Relaxed structures: TiN(001) on Al-ended V2AlC(0001) (211 MAX structure)

The metal film is strained to fit the substrate, and the learned potential PET-MAD placed it. DFT then relaxed the substrate's upper half and the film's two nearest planes, with the rest of the film rigid.

The substrate's slab alone (24 Al, 24 C and 48 V atoms), relaxed in r2SCAN+rVV10:
96
Lattice="8.6399 0 0 -2.88 9.9765 0 0 0 31.1715" pbc="T T F"
V -0.002 1.665 5.5
V 2.878 1.665 5.5
V 5.758 1.665 5.5
V 1.438 4.159 5.5
V 4.318 4.159 5.5
V 7.198 4.159 5.5
V -0.002 6.653 5.5
V 2.878 6.653 5.5
V 5.758 6.653 5.5
V -1.442 9.148 5.5
V 1.438 9.148 5.5
V 4.318 9.148 5.5
C 2.878 0.002 6.545
C 5.758 0.002 6.545
C 8.638 0.002 6.545
C 1.438 2.496 6.545
C 4.318 2.496 6.545
C 7.198 2.496 6.545
C -0.002 4.99 6.545
C 2.878 4.99 6.545
C 5.758 4.99 6.545
C -1.442 7.484 6.545
C 1.438 7.484 6.545
C 4.318 7.484 6.545
V 1.438 0.833 7.694
V 4.318 0.833 7.694
V 7.198 0.833 7.694
V -0.002 3.327 7.694
V 2.878 3.327 7.694
V 5.758 3.327 7.694
V -1.442 5.821 7.694
V 1.438 5.821 7.694
V 4.318 5.821 7.694
V -0.002 8.315 7.694
V 2.878 8.315 7.694
V 5.758 8.315 7.694
Al 0 1.663 9.853
Al 2.88 1.663 9.853
Al 5.76 1.663 9.853
Al 1.44 4.157 9.853
Al 4.32 4.157 9.853
Al 7.2 4.157 9.853
Al 0 6.651 9.853
Al 2.88 6.651 9.853
Al 5.76 6.651 9.853
Al -1.44 9.145 9.853
Al 1.44 9.145 9.853
Al 4.32 9.145 9.853
V 1.44 0.831 12.003
V 4.32 0.831 12.003
V 7.2 0.831 12.003
V 0 3.326 12.003
V 2.88 3.326 12.003
V 5.76 3.326 12.003
V -1.44 5.82 12.003
V 1.44 5.82 12.003
V 4.32 5.82 12.003
V 0 8.314 12.003
V 2.88 8.314 12.003
V 5.76 8.314 12.003
C 0 0 13.129
C 2.88 0 13.129
C 5.76 0 13.129
C 1.44 2.494 13.129
C 4.32 2.494 13.129
C 7.2 2.494 13.129
C 0 4.988 13.129
C 2.88 4.988 13.129
C 5.76 4.988 13.129
C -1.44 7.482 13.129
C 1.44 7.482 13.129
C 4.32 7.482 13.129
V 0 1.663 14.257
V 2.88 1.663 14.257
V 5.76 1.663 14.257
V 1.44 4.157 14.257
V 4.32 4.157 14.257
V 7.2 4.157 14.257
V 0 6.651 14.257
V 2.88 6.651 14.257
V 5.76 6.651 14.257
V -1.44 9.145 14.257
V 1.44 9.145 14.257
V 4.32 9.145 14.257
Al 1.441 0.833 16.408
Al 4.321 0.833 16.408
Al 7.201 0.833 16.408
Al 0.001 3.327 16.408
Al 2.881 3.327 16.408
Al 5.761 3.327 16.408
Al -1.439 5.821 16.408
Al 1.441 5.821 16.408
Al 4.321 5.821 16.408
Al 0.001 8.315 16.408
Al 2.881 8.315 16.408
Al 5.761 8.315 16.408

The strained film alone (40 N and 40 Ti atoms), relaxed in r2SCAN+rVV10:
80
Lattice="8.6399 0 0 -2.88 9.9765 0 0 0 31.1715" pbc="T T F"
N 2.812 1.884 18.587
N 7.132 1.884 18.587
N 0.508 3.88 18.587
N 4.828 3.88 18.587
N 2.524 5.875 18.587
N 6.844 5.875 18.587
N 0.22 7.87 18.587
N 4.54 7.87 18.587
N -2.084 9.866 18.587
N 2.236 9.866 18.587
Ti 0.653 1.885 18.752
Ti 4.973 1.885 18.752
Ti 2.669 3.88 18.752
Ti 6.988 3.88 18.752
Ti 0.365 5.875 18.752
Ti 4.685 5.875 18.752
Ti -1.939 7.87 18.752
Ti 2.381 7.87 18.752
Ti 0.077 9.866 18.752
Ti 4.397 9.866 18.752
N 0.653 1.885 20.761
Ti 2.813 1.885 20.773
N 4.973 1.885 20.761
Ti 7.133 1.885 20.773
Ti 0.509 3.88 20.773
N 2.669 3.88 20.761
Ti 4.829 3.88 20.773
N 6.989 3.88 20.761
N 0.365 5.875 20.761
Ti 2.525 5.875 20.773
N 4.685 5.875 20.761
Ti 6.845 5.875 20.773
N -1.939 7.87 20.761
Ti 0.221 7.87 20.773
N 2.381 7.87 20.761
Ti 4.541 7.87 20.773
Ti -2.083 9.866 20.773
N 0.077 9.866 20.761
Ti 2.237 9.866 20.773
N 4.397 9.866 20.761
Ti 0.652 1.885 22.905
N 2.812 1.885 22.905
Ti 4.972 1.885 22.905
N 7.132 1.885 22.905
N 0.508 3.88 22.905
Ti 2.668 3.88 22.905
N 4.828 3.88 22.905
Ti 6.988 3.88 22.905
Ti 0.364 5.875 22.905
N 2.524 5.875 22.905
Ti 4.684 5.875 22.905
N 6.844 5.875 22.905
Ti -1.94 7.871 22.905
N 0.22 7.871 22.905
Ti 2.38 7.871 22.905
N 4.54 7.871 22.905
N -2.084 9.866 22.905
Ti 0.076 9.866 22.905
N 2.236 9.866 22.905
Ti 4.396 9.866 22.905
N 0.652 1.885 25.018
Ti 2.812 1.885 25.018
N 4.972 1.885 25.018
Ti 7.132 1.885 25.018
Ti 0.508 3.88 25.018
N 2.668 3.88 25.018
Ti 4.828 3.88 25.018
N 6.988 3.88 25.018
N 0.364 5.875 25.018
Ti 2.524 5.875 25.018
N 4.684 5.875 25.018
Ti 6.844 5.875 25.018
N -1.94 7.871 25.018
Ti 0.22 7.871 25.018
N 2.38 7.871 25.018
Ti 4.54 7.871 25.018
Ti -2.084 9.866 25.018
N 0.076 9.866 25.018
Ti 2.236 9.866 25.018
N 4.396 9.866 25.018
